Relaxed structures: P42/mnm CrO2(100) on Im-3m Na(100)

4 cells of CrO2(100) on 3 of Na(100), with [001] along [01-1]; the film is strained by +1.5% and +0.7% in the plane and −1.2% along its normal. The learned potential PET-MAD placed the film on the substrate, for up to three pairs of terminations. DFT then relaxed up to 6 Å on each side of the interface, with the rest of the substrate held and the rest of the film rigid, and the same atoms of each slab alone.

The interface (24 Cr, 18 Na and 48 O atoms), relaxed in r2SCAN+rVV10:
90
Lattice="4.1834 4.1834 0 -8.3667 4.1834 0 0 0 38.4" pbc="T T F"
Na -2.087 2.096 7.025
Na 2.096 2.096 7.025
Na -2.087 6.28 7.025
Na 0.002 0.002 9.181
Na -4.182 4.185 9.181
Na 0.001 4.185 9.181
Na -2.09 2.092 11.249
Na -6.273 6.276 11.249
Na -2.09 6.276 11.249
Na 0.06 4.135 13.27
Na -0.106 0.103 13.38
Na -4.082 4.084 13.641
Na -1.903 1.907 16.113
Na -2.898 7.071 16.237
Na -0.589 4.775 16.489
Na -6.063 6.053 16.571
O -1.254 3.228 17.915
O -6.36 4.275 17.919
O 0.965 5.433 17.915
O -4.284 6.349 17.918
Na -3.54 3.53 17.951
Na -0.259 0.243 18.251
Cr 0.249 3.934 19.141
Cr -1.894 1.895 19.24
Cr -5.073 5.067 19.218
Cr -2.766 6.943 19.211
O -0.127 2.157 19.81
O 2.019 4.301 19.815
O -5.255 3.29 19.863
O -3.301 5.248 19.865
O -2.78 2.765 20.437
O -0.71 4.881 20.364
O -5.957 5.942 20.413
O -3.802 7.973 20.351
Cr 0.781 1.277 21.338
Cr 2.893 3.391 21.338
Cr -4.439 2.327 21.355
Cr -2.341 4.429 21.353
O -0.882 0.871 22.127
O 1.203 2.968 22.125
O -1.933 6.105 22.129
O -4.009 3.996 22.154
O -1.385 3.471 22.618
O -6.618 4.516 22.612
O 0.7 5.555 22.619
O -4.528 6.606 22.612
Cr -1.831 1.819 23.498
Cr 0.262 3.908 23.492
Cr -4.967 4.954 23.493
Cr -2.883 7.053 23.494
O -0.167 2.246 24.333
O -5.396 3.292 24.333
O 1.925 4.338 24.333
O -3.304 5.384 24.333
O -2.781 2.769 24.791
O -0.69 4.861 24.791
O -5.919 5.907 24.791
O -3.827 7.998 24.791
Cr 0.783 1.297 25.65
Cr -4.447 2.342 25.65
Cr 2.874 3.388 25.65
Cr -2.355 4.434 25.65
O -0.883 0.87 26.509
O 1.209 2.962 26.509
O -4.02 4.008 26.509
O -1.928 6.099 26.509
O -1.405 3.485 26.967
O -6.635 4.53 26.967
O 0.686 5.576 26.967
O -4.543 6.622 26.967
Cr -1.832 1.819 27.826
Cr 0.26 3.911 27.826
Cr -4.97 4.957 27.826
Cr -2.878 7.049 27.826
O -0.167 2.246 28.685
O -5.396 3.292 28.685
O 1.925 4.338 28.685
O -3.304 5.384 28.685
O -2.781 2.769 29.143
O -0.69 4.861 29.143
O -5.919 5.907 29.143
O -3.827 7.998 29.143
Cr 0.783 1.297 30.003
Cr -4.447 2.342 30.003
Cr 2.874 3.388 30.003
Cr -2.355 4.434 30.003
O -0.883 0.87 30.862
O 1.209 2.962 30.862
O -4.02 4.008 30.862
O -1.928 6.099 30.862

The strained slab of P42/mnm CrO2(100) alone (24 Cr and 48 O atoms), relaxed in r2SCAN+rVV10:
72
Lattice="4.1834 4.1834 0 -8.3667 4.1834 0 0 0 25.92" pbc="T T F"
O -1.278 3.321 6.64
O -6.496 4.379 6.642
O 0.838 5.437 6.642
O -4.402 6.472 6.642
Cr -1.965 1.944 7.551
Cr 0.152 4.009 7.584
Cr -5.089 5.068 7.571
Cr -2.999 7.161 7.565
O -0.145 2.202 8.305
O -5.369 3.252 8.305
O 1.958 4.305 8.305
O -3.276 5.346 8.305
O -2.811 2.788 8.844
O -0.72 4.88 8.848
O -5.95 5.927 8.847
O -3.856 8.016 8.845
Cr 0.722 1.343 9.724
Cr -4.506 2.391 9.724
Cr 2.817 3.438 9.723
Cr -2.414 4.482 9.723
O -0.935 0.912 10.544
O 1.156 3.004 10.539
O -4.073 4.05 10.542
O -1.98 6.141 10.541
O -1.456 3.525 11.022
O -6.685 4.572 11.023
O 0.635 5.617 11.022
O -4.595 6.662 11.022
Cr -1.893 1.871 11.889
Cr 0.199 3.963 11.888
Cr -5.03 5.009 11.889
Cr -2.938 7.1 11.887
O -0.228 2.296 12.731
O -5.457 3.342 12.731
O 1.864 4.388 12.731
O -3.365 5.434 12.731
O -2.842 2.819 13.189
O -0.75 4.911 13.189
O -5.98 5.957 13.189
O -3.888 8.049 13.189
Cr 0.722 1.347 14.048
Cr -4.507 2.393 14.048
Cr 2.814 3.439 14.048
Cr -2.416 4.484 14.048
O -0.943 0.92 14.907
O 1.149 3.012 14.907
O -4.081 4.058 14.907
O -1.989 6.15 14.907
O -1.466 3.535 15.365
O -6.695 4.581 15.365
O 0.626 5.627 15.365
O -4.604 6.673 15.365
Cr -1.893 1.87 16.225
Cr 0.199 3.962 16.225
Cr -5.03 5.008 16.225
Cr -2.938 7.099 16.225
O -0.228 2.296 17.084
O -5.457 3.342 17.084
O 1.864 4.388 17.084
O -3.365 5.434 17.084
O -2.842 2.819 17.542
O -0.75 4.911 17.542
O -5.98 5.957 17.542
O -3.888 8.049 17.542
Cr 0.722 1.347 18.401
Cr -4.507 2.393 18.401
Cr 2.814 3.439 18.401
Cr -2.416 4.484 18.401
O -0.943 0.92 19.26
O 1.149 3.012 19.26
O -4.081 4.058 19.26
O -1.989 6.15 19.26
